Relaxed structures from a DFT study of Ag (Fm-3m); in shear on (110) along [1-10]

They can include metastable forms, forms that only their symmetry keeps from distorting, and reference structures, such as a clean host or a free molecule. Many lattices were held, and may come from another functional.

The crystal (Ag), relaxed in r2SCAN with its shear strain held at 1.4% and its other strains free:
{"group": "Fmmm", "cell": {"a": 4.077, "b": 4.106, "c": 4.135}, "sites": [["Ag", "4a", 0, 0, 0]]}

The crystal (Ag), relaxed in r2SCAN with its shear strain held at 3.5% and its other strains free:
{"group": "Fmmm", "cell": {"a": 4.029, "b": 4.119, "c": 4.173}, "sites": [["Ag", "4a", 0, 0, 0]]}

The crystal (Ag), relaxed in r2SCAN with its shear strain held at 7% and its other strains free:
{"group": "C2/m", "cell": {"a": 3.944, "b": 4.153, "c": 2.89, "beta": 132.94}, "sites": [["Ag", "2a", 0, 0, 0]]}

The crystal (Ag), relaxed in r2SCAN with its shear strain held at 10.5% and its other strains free:
{"group": "C2/m", "cell": {"a": 3.856, "b": 4.197, "c": 2.879, "beta": 131.88}, "sites": [["Ag", "2a", 0, 0, 0]]}

The crystal (Ag), relaxed in r2SCAN with its shear strain held at 17.5% and its other strains free:
{"group": "C2/m", "cell": {"a": 3.67, "b": 4.317, "c": 2.855, "beta": 129.76}, "sites": [["Ag", "2a", 0, 0, 0]]}

The crystal (Ag), relaxed in r2SCAN with its shear strain held at 21% and its other strains free:
{"group": "C2/m", "cell": {"a": 3.576, "b": 4.384, "c": 2.845, "beta": 128.69}, "sites": [["Ag", "2a", 0, 0, 0]]}

The crystal (Ag), relaxed in r2SCAN with its shear strain held at 12.25% and its other strains free:
{"group": "C2/m", "cell": {"a": 3.81, "b": 4.224, "c": 2.873, "beta": 131.35}, "sites": [["Ag", "2a", 0, 0, 0]]}

The crystal (Ag), relaxed in r2SCAN with its shear strain held at 14% and its other strains free:
{"group": "C2/m", "cell": {"a": 3.763, "b": 4.254, "c": 2.866, "beta": 130.82}, "sites": [["Ag", "2a", 0, 0, 0]]}

The crystal (Ag), relaxed in PBEsol with its shear strain held at 1.4% and its other strains free:
{"group": "Fmmm", "cell": {"a": 4.026, "b": 4.056, "c": 4.083}, "sites": [["Ag", "4a", 0, 0, 0]]}

The crystal (Ag), relaxed in PBEsol with its shear strain held at 3.5% and its other strains free:
{"group": "C2/m", "cell": {"a": 3.979, "b": 4.068, "c": 2.863, "beta": 133.98}, "sites": [["Ag", "2a", 0, 0, 0]]}

The crystal (Ag), relaxed in PBEsol with its shear strain held at 7% and its other strains free:
{"group": "C2/m", "cell": {"a": 3.895, "b": 4.1, "c": 2.854, "beta": 132.94}, "sites": [["Ag", "2a", 0, 0, 0]]}

The crystal (Ag), relaxed in PBEsol with its shear strain held at 10.5% and its other strains free:
{"group": "C2/m", "cell": {"a": 3.808, "b": 4.145, "c": 2.843, "beta": 131.89}, "sites": [["Ag", "2a", 0, 0, 0]]}

The crystal (Ag), relaxed in PBEsol with its shear strain held at 17.5% and its other strains free:
{"group": "C2/m", "cell": {"a": 3.625, "b": 4.262, "c": 2.82, "beta": 129.75}, "sites": [["Ag", "2a", 0, 0, 0]]}

The crystal (Ag), relaxed in PBEsol with its shear strain held at 21% and its other strains free:
{"group": "C2/m", "cell": {"a": 3.532, "b": 4.328, "c": 2.81, "beta": 128.69}, "sites": [["Ag", "2a", 0, 0, 0]]}

The crystal (Ag), relaxed in PBEsol with its shear strain held at 12.25% and its other strains free:
{"group": "C2/m", "cell": {"a": 3.763, "b": 4.171, "c": 2.837, "beta": 131.35}, "sites": [["Ag", "2a", 0, 0, 0]]}

The crystal (Ag), relaxed in PBEsol with its shear strain held at 14% and its other strains free:
{"group": "C2/m", "cell": {"a": 3.717, "b": 4.2, "c": 2.831, "beta": 130.82}, "sites": [["Ag", "2a", 0, 0, 0]]}

The crystal (Ag), relaxed in RPBE with its shear strain held at 1.4% and its other strains free:
{"group": "Fmmm", "cell": {"a": 4.182, "b": 4.212, "c": 4.241}, "sites": [["Ag", "4a", 0, 0, 0]]}

The crystal (Ag), relaxed in RPBE with its shear strain held at 3.5% and its other strains free:
{"group": "C2/m", "cell": {"a": 4.134, "b": 4.222, "c": 2.975, "beta": 133.98}, "sites": [["Ag", "2a", 0, 0, 0]]}

The crystal (Ag), relaxed in RPBE with its shear strain held at 7% and its other strains free:
{"group": "C2/m", "cell": {"a": 4.047, "b": 4.255, "c": 2.965, "beta": 132.94}, "sites": [["Ag", "2a", 0, 0, 0]]}

The crystal (Ag), relaxed in RPBE with its shear strain held at 10.5% and its other strains free:
{"group": "C2/m", "cell": {"a": 3.956, "b": 4.303, "c": 2.953, "beta": 131.87}, "sites": [["Ag", "2a", 0, 0, 0]]}

The crystal (Ag), relaxed in RPBE with its shear strain held at 17.5% and its other strains free:
{"group": "C2/m", "cell": {"a": 3.766, "b": 4.428, "c": 2.929, "beta": 129.75}, "sites": [["Ag", "2a", 0, 0, 0]]}

The crystal (Ag), relaxed in RPBE with its shear strain held at 21% and its other strains free:
{"group": "C2/m", "cell": {"a": 3.669, "b": 4.498, "c": 2.919, "beta": 128.69}, "sites": [["Ag", "2a", 0, 0, 0]]}

The crystal (Ag), relaxed in RPBE with its shear strain held at 12.25% and its other strains free:
{"group": "C2/m", "cell": {"a": 3.909, "b": 4.331, "c": 2.947, "beta": 131.35}, "sites": [["Ag", "2a", 0, 0, 0]]}

The crystal (Ag), relaxed in RPBE with its shear strain held at 14% and its other strains free:
{"group": "C2/m", "cell": {"a": 3.861, "b": 4.363, "c": 2.941, "beta": 130.81}, "sites": [["Ag", "2a", 0, 0, 0]]}
